Relaxed structures: P-4m2 InGaSb2(100) [zincblende (110)] on P42/mnm SnO2(110)

3 cells of InGaSb2(100) on 4 of SnO2(110), with [001] along [001]; the film is strained by +0.8% and +0.3% in the plane and −0.2% along its normal. The learned potential PET-MAD placed the film on the substrate, for up to three pairs of terminations. DFT then relaxed up to 6 Å on each side of the interface, with the rest of the substrate held and the rest of the film rigid, and the same atoms of each slab alone.

The strained slab of P-4m2 InGaSb2(100) [zincblende (110)] alone (15 Ga, 15 In and 30 Sb atoms), relaxed in r2SCAN+rVV10:
60
Lattice="6.4097 0 0 0 13.4405 0 0 0 33.6" pbc="T T F"
Sb 3.833 2.242 6.563
Sb 3.833 6.722 6.563
Sb 3.832 11.203 6.563
Ga 5.019 0.003 7.421
Ga 5.019 4.483 7.42
Ga 5.019 8.964 7.421
In 2.304 2.247 8.965
In 2.304 6.728 8.965
In 2.304 11.208 8.965
Sb 0.587 0.006 9.159
Sb 0.589 4.487 9.158
Sb 0.588 8.967 9.159
Ga 5.455 0.005 11.343
Sb 3.962 2.247 11.279
Ga 5.456 4.486 11.343
Sb 3.962 6.726 11.279
Ga 5.455 8.966 11.343
Sb 3.962 11.207 11.279
Sb 0.569 0.007 13.529
In 2.269 2.245 13.532
Sb 0.569 4.487 13.529
In 2.269 6.726 13.532
Sb 0.569 8.967 13.529
In 2.269 11.206 13.532
Ga 5.478 0.006 15.746
Sb 3.995 2.246 15.748
Ga 5.478 4.486 15.746
Sb 3.995 6.726 15.748
Ga 5.478 8.966 15.746
Sb 3.995 11.207 15.748
Sb 0.569 0.007 17.963
In 2.269 2.245 17.965
Sb 0.569 4.487 17.963
In 2.269 6.726 17.965
Sb 0.569 8.967 17.963
In 2.269 11.206 17.965
Ga 5.478 0.006 20.18
Sb 3.995 2.246 20.182
Ga 5.478 4.486 20.18
Sb 3.995 6.726 20.182
Ga 5.478 8.966 20.18
Sb 3.995 11.207 20.182
Sb 0.569 0.007 22.397
In 2.269 2.245 22.399
Sb 0.569 4.487 22.397
In 2.269 6.726 22.399
Sb 0.569 8.967 22.397
In 2.269 11.206 22.399
Sb 4.039 2.244 24.615
Sb 4.039 6.724 24.615
Sb 4.039 11.204 24.615
Ga 5.527 0.004 24.666
Ga 5.527 4.484 24.666
Ga 5.527 8.964 24.666
In 1.817 2.242 26.289
In 1.817 6.723 26.289
In 1.817 11.203 26.289
Sb 0.356 0.001 27.037
Sb 0.356 4.481 27.037
Sb 0.356 8.961 27.037

The interface (15 Ga, 15 In, 96 O, 30 Sb and 48 Sn atoms), relaxed in r2SCAN+rVV10:
204
Lattice="6.4097 0 0 0 13.4405 0 0 0 56" pbc="T T F"
O 3.204 0 7.329
O 6.409 0 7.329
O 3.204 6.721 7.329
O 6.409 6.721 7.329
O 1.602 2.111 8.502
O 4.807 2.111 8.502
O 1.602 4.6 8.499
O 4.806 4.6 8.499
Sn 1.602 6.716 8.494
Sn 4.807 6.716 8.494
O 1.602 8.831 8.502
O 4.807 8.831 8.502
O 1.602 11.32 8.499
O 4.806 11.32 8.499
Sn 1.602 13.437 8.494
Sn 4.807 13.437 8.494
Sn 3.204 3.356 8.764
Sn 6.409 3.356 8.764
Sn 3.204 10.076 8.764
Sn 6.409 10.076 8.764
O 0.001 6.716 9.941
O 3.206 6.716 9.941
O 0.001 13.437 9.941
O 3.206 13.437 9.941
O -0.001 3.359 10.757
O 3.204 3.359 10.757
O -0.001 10.08 10.757
O 3.204 10.08 10.757
O 1.603 1.313 12.035
O 4.807 1.313 12.035
O 1.602 5.403 12.036
O 4.807 5.403 12.036
Sn 0 6.718 11.988
Sn 3.205 6.718 11.988
O 1.603 8.033 12.035
O 4.807 8.033 12.035
O 1.602 12.123 12.036
O 4.807 12.123 12.036
Sn 0 13.438 11.988
Sn 3.205 13.438 11.988
Sn 1.602 3.358 12.077
Sn 4.807 3.358 12.077
Sn 1.602 10.078 12.077
Sn 4.807 10.078 12.077
O 0 3.36 13.334
O 3.205 3.36 13.334
O 0 10.08 13.334
O 3.205 10.08 13.334
O 0 0 14.082
O 3.205 0 14.082
O 0 6.72 14.082
O 3.205 6.72 14.082
Sn 1.602 0 15.388
Sn 4.807 0 15.388
O 1.602 2.054 15.388
O 4.807 2.054 15.388
Sn 0 3.36 15.388
Sn 3.205 3.36 15.388
O 1.602 4.666 15.388
O 4.807 4.666 15.388
Sn 1.602 6.72 15.388
Sn 4.807 6.72 15.388
O 1.602 8.774 15.388
O 4.807 8.774 15.388
Sn 0 10.08 15.388
Sn 3.205 10.08 15.388
O 1.602 11.386 15.388
O 4.807 11.386 15.388
O 0 0 16.694
O 3.205 0 16.694
O 0 6.72 16.694
O 3.205 6.72 16.694
O 0 3.36 17.442
O 3.205 3.36 17.442
O 0 10.08 17.442
O 3.205 10.08 17.442
Sn 0 0 18.748
Sn 3.205 0 18.748
O 1.602 1.306 18.748
O 4.807 1.306 18.748
Sn 1.602 3.36 18.748
Sn 4.807 3.36 18.748
O 1.602 5.414 18.748
O 4.807 5.414 18.748
Sn 0 6.72 18.748
Sn 3.205 6.72 18.748
O 1.602 8.026 18.748
O 4.807 8.026 18.748
Sn 1.602 10.08 18.748
Sn 4.807 10.08 18.748
O 1.602 12.134 18.748
O 4.807 12.134 18.748
O 0 3.36 20.054
O 3.205 3.36 20.054
O 0 10.08 20.054
O 3.205 10.08 20.054
O 0 0 20.802
O 3.205 0 20.802
O 0 6.72 20.802
O 3.205 6.72 20.802
Sn 1.587 0.001 22.079
Sn 4.819 0.001 22.102
O 1.601 2.054 22.113
Sn 0.004 3.362 22.101
Sn 3.195 3.365 22.108
O 1.6 4.673 22.103
O 4.805 4.669 22.144
Sn 1.616 6.721 22.076
Sn 4.793 6.721 22.098
O 1.6 8.769 22.101
O 4.805 8.774 22.143
Sn 0.004 10.081 22.101
Sn 3.195 10.078 22.107
O 1.6 11.389 22.111
O 4.804 11.384 22.149
O 4.803 2.059 22.15
O 3.182 0.003 23.356
O 0.019 6.72 23.374
O 0.014 0.004 23.454
O 3.185 6.721 23.465
O 0.036 3.364 24.169
O 3.153 3.436 24.187
O 3.152 10.011 24.182
O 0.035 10.081 24.166
Sn 3.186 0.002 25.336
Sn 0.012 6.723 25.349
O 4.736 1.322 25.398
Sn 4.804 3.36 25.397
Sn 4.802 10.088 25.394
O 4.738 12.125 25.392
Sn 6.398 0.003 25.538
O 4.842 5.417 25.483
Sn 3.214 6.725 25.545
O 4.844 8.031 25.476
O 1.641 1.315 25.562
Sn 1.584 3.364 25.562
Sn 1.583 10.083 25.558
O 1.638 12.133 25.554
O 1.581 5.43 25.666
O 1.579 8.018 25.662
O 6.339 3.409 26.81
O 6.337 10.046 26.805
O 3.243 10.146 26.842
O 3.245 3.301 26.85
In 5.725 0.017 28.246
Sb 4.038 6.746 28.395
Sb 3.803 2.2 28.597
In 5.601 4.353 28.627
In 5.584 9.152 28.636
Sb 3.775 11.299 28.575
Ga 2.56 6.74 30.631
Sb 0.783 0.02 30.677
Sb 0.995 4.562 30.708
Sb 0.992 8.92 30.706
Ga 2.263 2.247 30.758
Ga 2.266 11.232 30.758
In 5.534 0.022 32.929
Sb 3.872 2.276 32.898
In 5.602 4.509 32.883
Sb 3.909 6.743 32.923
In 5.603 8.977 32.883
Sb 3.872 11.207 32.899
Sb 0.892 0.021 35.119
Ga 2.375 2.261 35.117
Sb 0.892 4.501 35.119
Ga 2.375 6.741 35.117
Sb 0.892 8.982 35.119
Ga 2.375 11.221 35.117
In 5.576 0.021 37.337
Sb 3.876 2.262 37.334
In 5.576 4.501 37.337
Sb 3.876 6.742 37.334
In 5.576 8.981 37.337
Sb 3.876 11.222 37.334
Sb 0.892 0.021 39.553
Ga 2.375 2.261 39.551
Sb 0.892 4.501 39.553
Ga 2.375 6.741 39.551
Sb 0.892 8.982 39.553
Ga 2.375 11.221 39.551
In 5.576 0.021 41.77
Sb 3.876 2.262 41.768
In 5.576 4.501 41.77
Sb 3.876 6.742 41.768
In 5.576 8.981 41.77
Sb 3.876 11.222 41.768
Sb 0.892 0.021 43.987
Ga 2.375 2.261 43.985
Sb 0.892 4.501 43.987
Ga 2.375 6.741 43.985
Sb 0.892 8.982 43.987
Ga 2.375 11.221 43.985
Sb 3.933 2.26 46.148
Sb 3.933 6.74 46.148
Sb 3.933 11.22 46.148
In 5.652 0.021 46.305
In 5.652 4.501 46.305
In 5.652 8.982 46.305
Ga 1.943 2.258 47.872
Ga 1.943 6.738 47.872
Ga 1.943 11.218 47.872
Sb 0.752 0.017 48.719
Sb 0.752 4.497 48.719
Sb 0.752 8.977 48.719

The strained slab of P-4m2 InGaSb2(100) [zincblende (110)] alone (15 Ga, 15 In and 30 Sb atoms), relaxed in r2SCAN+rVV10:
60
Lattice="6.4097 0 0 0 13.4405 0 0 0 33.6" pbc="T T F"
Sb 3.592 2.254 6.577
Sb 3.592 6.734 6.578
Sb 3.592 11.214 6.577
In 5.077 0.014 7.303
In 5.076 4.494 7.304
In 5.076 8.974 7.304
Ga 2.371 2.255 8.945
Ga 2.371 6.736 8.945
Ga 2.371 11.216 8.945
Sb 0.876 0.015 8.988
Sb 0.876 4.495 8.988
Sb 0.876 8.976 8.988
In 5.527 0.017 11.209
Sb 3.815 2.256 11.209
In 5.527 4.497 11.209
Sb 3.815 6.737 11.208
In 5.527 8.977 11.209
Sb 3.815 11.217 11.209
Sb 0.841 0.015 13.426
Ga 2.324 2.255 13.424
Sb 0.841 4.495 13.426
Ga 2.324 6.735 13.424
Sb 0.841 8.975 13.426
Ga 2.324 11.215 13.424
In 5.525 0.014 15.644
Sb 3.825 2.256 15.641
In 5.525 4.494 15.644
Sb 3.825 6.736 15.641
In 5.525 8.974 15.644
Sb 3.825 11.216 15.641
Sb 0.841 0.015 17.86
Ga 2.324 2.255 17.858
Sb 0.841 4.495 17.86
Ga 2.324 6.735 17.858
Sb 0.841 8.975 17.86
Ga 2.324 11.215 17.858
In 5.525 0.014 20.078
Sb 3.825 2.256 20.075
In 5.525 4.494 20.078
Sb 3.825 6.736 20.075
In 5.525 8.974 20.078
Sb 3.825 11.216 20.075
Sb 0.841 0.015 22.294
Ga 2.324 2.255 22.292
Sb 0.841 4.495 22.294
Ga 2.324 6.735 22.292
Sb 0.841 8.975 22.294
Ga 2.324 11.215 22.292
Sb 3.882 2.253 24.455
Sb 3.882 6.734 24.455
Sb 3.882 11.214 24.455
In 5.601 0.015 24.612
In 5.601 4.495 24.612
In 5.601 8.975 24.612
Ga 1.892 2.252 26.179
Ga 1.892 6.732 26.179
Ga 1.892 11.212 26.179
Sb 0.701 0.011 27.026
Sb 0.701 4.491 27.026
Sb 0.701 8.971 27.026
